Relaxed point defects in Ag2HgSiSe4 (I-42m)

Each is one defect in a periodic cell, named by the atoms that it adds and removes. Nearby atoms may have rearranged, and its site needn't be the most stable one. Unless it was free, the lattice is the bulk crystal's, which may come from another functional.

Si in place of one Se atom (Ag12Hg6Se23Si7, charge -2), relaxed in r2SCAN+rVV10:
48
Lattice="2.9114 -8.7343 -5.9948 2.9114 8.7343 -5.9948 8.7343 -2.9114 5.9948" pbc="T T T"
Hg 5.73 -0.141 -11.771
Ag 5.868 -2.743 -8.973
Ag 8.853 0.121 -8.734
Ag 5.781 3.057 -8.629
Si 6.862 1.1 -7.815
Se 7.035 -4.608 -7.43
Se 4.406 -1.398 -7.298
Se 10.393 -1.419 -7.326
Se 4.344 4.706 -7.321
Hg 8.473 2.317 -6.391
Si 5.857 -0.017 -6.108
Si 5.789 -5.868 -5.952
Hg 8.594 -3 -5.963
Si 11.623 -0.062 -5.961
Hg 2.953 2.733 -6.029
Si 5.811 5.809 -5.941
Se 7.211 4.537 -4.73
Se 7.161 -7.093 -4.585
Se 10.425 -4.501 -4.579
Se 7.09 -1.285 -4.569
Se 4.634 1.274 -4.577
Se 10.423 1.32 -4.62
Se 4.542 -4.579 -4.537
Se 13.048 -1.137 -4.548
Se 4.7 7.201 -4.506
Ag 5.942 3.041 -3.062
Ag 8.701 -5.627 -2.977
Ag 11.825 -2.845 -3.025
Ag 8.747 0.102 -3.05
Ag 5.913 -2.96 -2.949
Ag 2.951 0.185 -2.936
Se 9.894 -7.525 -1.488
Se 4.128 -1.671 -1.457
Se 9.991 -1.644 -1.479
Se 7.423 1.637 -1.383
Se 9.965 4.226 -1.399
Se 1.538 1.594 -1.3
Se 7.384 -4.252 -1.222
Hg 5.744 -0.09 -0.054
Hg 11.557 -6.048 -0.05
Si 8.752 -2.921 -0.02
Si 8.734 2.898 0.007
Se 10.143 -4.104 1.354
Se 7.558 -1.537 1.378
Se 10.116 1.685 1.36
Ag 8.719 -5.62 2.864
Ag 5.866 -2.838 2.865
Ag 8.881 0.114 3.009

Si in place of one Se atom (Ag12Hg6Se23Si7, charge -1, atomic moments summing to 0.5 μB), loosely relaxed in r2SCAN+rVV10:
48
Lattice="2.9114 -8.7343 -5.9948 2.9114 8.7343 -5.9948 8.7343 -2.9114 5.9948" pbc="T T T"
Ag 5.835 -2.715 -8.947
Si 6.939 1.126 -7.664
Se 7.034 -4.601 -7.489
Se 4.387 -1.378 -7.28
Se 10.203 -1.259 -7.329
Se 4.543 4.446 -7.335
Hg 8.446 2.402 -6.195
Si 5.806 -5.85 -5.992
Hg 8.572 -3.047 -5.978
Si 5.807 -0.046 -6.031
Si 11.588 -0.032 -5.962
Si 5.842 5.757 -5.955
Se 7.269 4.604 -4.654
Se 7.232 -7.028 -4.645
Se 4.616 -4.462 -4.619
Se 10.435 -4.47 -4.601
Se 7.132 -1.259 -4.564
Se 13 -1.231 -4.619
Se 4.626 1.313 -4.569
Se 10.486 1.373 -4.57
Se 4.625 7.143 -4.584
Ag 5.982 3.045 -3.064
Ag 5.858 -8.519 -3.018
Ag 3.072 -5.779 -2.956
Ag 11.779 -2.817 -2.966
Ag 2.95 0.18 -2.953
Ag 8.778 0.165 -3.039
Ag 8.743 -5.584 -2.947
Ag 5.986 -2.906 -2.917
Se 9.891 -7.545 -1.5
Se 4.11 -1.69 -1.471
Se 9.915 -1.668 -1.452
Se 9.94 4.155 -1.485
Se 7.388 1.608 -1.358
Se 1.54 1.604 -1.314
Se 7.361 -4.283 -1.197
Hg 11.465 -6.01 -0.05
Si 8.71 -2.957 0.034
Hg 5.761 -0.187 -0.043
Hg 11.58 -0.199 -0.011
Si 8.712 2.887 -0.003
Hg 11.532 5.646 0.052
Se 10.109 -4.128 1.412
Se 7.522 -1.581 1.444
Se 10.121 1.706 1.354
Ag 8.883 0.11 2.972
Ag 8.915 -5.754 3.056
Ag 5.786 -2.72 3.067

Si in place of one Ag atom (Ag11Hg6Se24Si7, charge +3), loosely relaxed in r2SCAN+rVV10:
48
Lattice="2.9114 -8.7343 -5.9948 2.9114 8.7343 -5.9948 8.7343 -2.9114 5.9948" pbc="T T T"
Ag 5.874 -2.83 -8.952
Se 6.968 1.336 -7.647
Se 4.64 4.32 -7.557
Se 4.44 -1.373 -7.342
Se 6.849 -4.545 -7.187
Se 10.434 -1.354 -7.218
Hg 3.162 8.258 -6.209
Si 5.645 0.031 -6.028
Hg 8.708 -3.094 -5.948
Si 5.751 -6.001 -5.802
Se 7.148 -1.114 -4.777
Se 10.54 -4.468 -4.568
Se 4.577 1.463 -4.616
Se 7.213 4.433 -4.613
Se 4.74 6.89 -4.602
Se 7.183 -7.122 -4.47
Se 10.33 1.268 -4.548
Se 13.136 -1.164 -4.419
Se 4.412 -4.619 -4.33
Ag 5.891 -2.691 -3.123
Si 2.923 -5.819 -2.988
Ag 8.909 -5.71 -3.001
Ag 11.819 -2.818 -2.958
Ag 2.896 0.305 -2.98
Ag 5.965 -8.818 -2.94
Ag 8.538 0.13 -2.931
Ag 5.742 3.167 -2.838
Se 9.851 -1.704 -1.577
Se 7.405 -4.176 -1.521
Se 4.137 -1.588 -1.51
Se 10.011 4.119 -1.492
Se 10.052 -7.548 -1.45
Se 7.321 1.713 -1.332
Se 1.466 1.619 -1.247
Hg 11.24 -5.686 -0.08
Si 3.125 -3.034 -0.084
Si 8.633 -2.914 -0.05
Hg 5.98 -5.809 -0.025
Hg 5.745 -0.072 -0.017
Si 8.758 2.877 -0.001
Si 8.764 -8.661 0.068
Hg 11.318 -0.341 0.067
Se 10.171 1.67 1.34
Se 7.425 -1.598 1.37
Se 9.971 -4.019 1.465
Ag 8.873 0.009 2.844
Ag 8.845 -5.882 2.939
Ag 5.828 -2.846 3.009

Si in place of one Hg atom (Ag12Hg5Se24Si7, charge +2), relaxed in r2SCAN+rVV10:
48
Lattice="2.9114 -8.7343 -5.9948 2.9114 8.7343 -5.9948 8.7343 -2.9114 5.9948" pbc="T T T"
Ag 5.823 -2.753 -8.908
Ag 5.878 2.925 -8.875
Se 6.886 -4.744 -7.484
Se 10.267 -1.425 -7.363
Se 4.445 4.512 -7.374
Se 4.459 -1.319 -7.259
Se 7.071 1.196 -7.329
Si 11.646 -0.132 -6.099
Hg 8.5 -3.141 -6.02
Hg 8.69 2.794 -5.978
Si 5.726 -5.922 -5.893
Si 5.782 -0.063 -5.89
Se 13.192 -1.459 -4.728
Se 4.34 7.333 -4.714
Se 7.147 -7.117 -4.586
Se 10.4 -4.458 -4.568
Se 7.171 -1.292 -4.555
Se 10.572 1.176 -4.581
Se 7.077 4.773 -4.609
Se 4.518 -4.554 -4.548
Se 4.618 1.355 -4.514
Ag 2.856 0.135 -3.053
Ag 5.86 -8.709 -2.991
Ag 8.757 -5.705 -2.982
Ag 5.873 -2.868 -2.974
Ag 11.814 -2.861 -2.997
Ag 8.748 0.163 -3.002
Ag 5.971 3.076 -3.017
Se 9.966 -7.577 -1.531
Se 9.96 -1.676 -1.533
Se 4.101 -1.59 -1.499
Se 7.366 -4.259 -1.353
Se 7.538 1.779 -1.375
Se 1.381 1.398 -1.275
Se 10.221 4.393 -1.285
Si 8.736 -2.951 -0.062
Si 2.838 -2.873 -0.097
Hg 5.794 -0.058 -0.075
Hg 11.516 -6.013 -0.04
Hg 11.58 -0.211 -0.032
Si 11.625 5.795 0.002
Si 8.796 2.945 0.126
Se 10.077 -4.162 1.317
Se 7.521 -1.573 1.3
Se 10.148 1.658 1.414
Ag 8.841 -5.719 2.95
Ag 8.847 -0.009 2.929
Ag 5.956 -2.75 2.991

Si in place of one Hg atom (Ag12Hg5Se24Si7, charge +1, atomic moments summing to 0.6 μB), loosely relaxed in r2SCAN+rVV10:
48
Lattice="2.9114 -8.7343 -5.9948 2.9114 8.7343 -5.9948 8.7343 -2.9114 5.9948" pbc="T T T"
Si 5.793 -0.038 -11.764
Ag 5.833 2.876 -8.952
Ag 5.869 -2.727 -8.943
Se 6.871 -4.745 -7.477
Se 10.242 -1.372 -7.376
Se 7.079 1.221 -7.365
Se 4.497 4.48 -7.381
Se 4.469 -1.324 -7.291
Si 11.567 -0.029 -6.088
Hg 8.524 -3.129 -6.041
Si 5.696 -5.956 -5.912
Si 5.797 -0.042 -5.945
Hg 8.66 2.79 -5.838
Se 13.007 -1.313 -4.758
Se 4.497 7.157 -4.743
Se 7.143 -7.112 -4.593
Se 4.522 -4.556 -4.565
Se 10.426 -4.449 -4.593
Se 7.166 -1.285 -4.595
Se 10.498 1.286 -4.563
Se 7.179 4.685 -4.584
Se 4.607 1.322 -4.525
Ag 5.82 -8.73 -3.044
Ag 8.75 -5.676 -3.024
Ag 5.887 -2.88 -3.011
Ag 11.832 -2.835 -3.011
Ag 2.833 0.134 -3.018
Ag 8.728 0.135 -3.004
Ag 5.938 3.049 -3.014
Se 9.931 -7.535 -1.551
Se 9.976 -1.664 -1.519
Se 4.134 -1.628 -1.512
Se 7.367 -4.255 -1.368
Se 7.51 1.749 -1.368
Se 1.359 1.379 -1.247
Se 10.244 4.398 -1.217
Hg 11.519 -6.019 -0.06
Si 2.938 -2.958 -0.081
Si 8.724 -2.955 -0.083
Hg 5.78 -0.068 -0.076
Hg 11.597 -0.185 -0.028
Si 8.801 2.941 0.092
Se 10.083 -4.154 1.303
Se 7.526 -1.575 1.303
Se 10.138 1.667 1.421
Ag 8.875 -5.681 3.001
Ag 5.987 -2.735 3.046
Ag 8.856 -0.019 2.952
